Relaxed structures: Gd3GaO

Superlattices of Gd3GaO and Gd3InO were built with (001) interfaces. Each has n planes of Ga and then n of In, and n was varied. Indices refer to the conventional cell of the ordered crystal (Pm-3m). Each stands free: its atoms and lattice relaxed, so the two kinds of layer share one in-plane lattice. The two pure crystals are given unstrained, in the same structure.

Gd3GaO (Pm-3m), spin-polarized, relaxed in r2SCAN (VASP):
{"group": "Pm-3m", "cell": {"a": 4.763}, "sites": [["Ga", "1a", 0, 0, 0], ["Gd", "3c", 0, 0.5, 0.5], ["O", "1b", 0.5, 0.5, 0.5]]}
